Relaxed crystal structures

ZrFe2P2 (I4/mmm), relaxed in r2SCAN:
{"group": "I4/mmm", "cell": {"a": 3.705, "c": 9.174}, "sites": [["Zr", "2a", 0, 0, 0], ["Fe", "4d", 0, 0.5, 0.25], ["P", "4e", 0, 0, 0.3736]]}

MgFe2P2 (I4/mmm), relaxed in r2SCAN:
{"group": "I4/mmm", "cell": {"a": 3.779, "c": 8.984}, "sites": [["Mg", "2a", 0, 0, 0], ["Fe", "4d", 0, 0.5, 0.25], ["P", "4e", 0, 0, 0.3739]]}
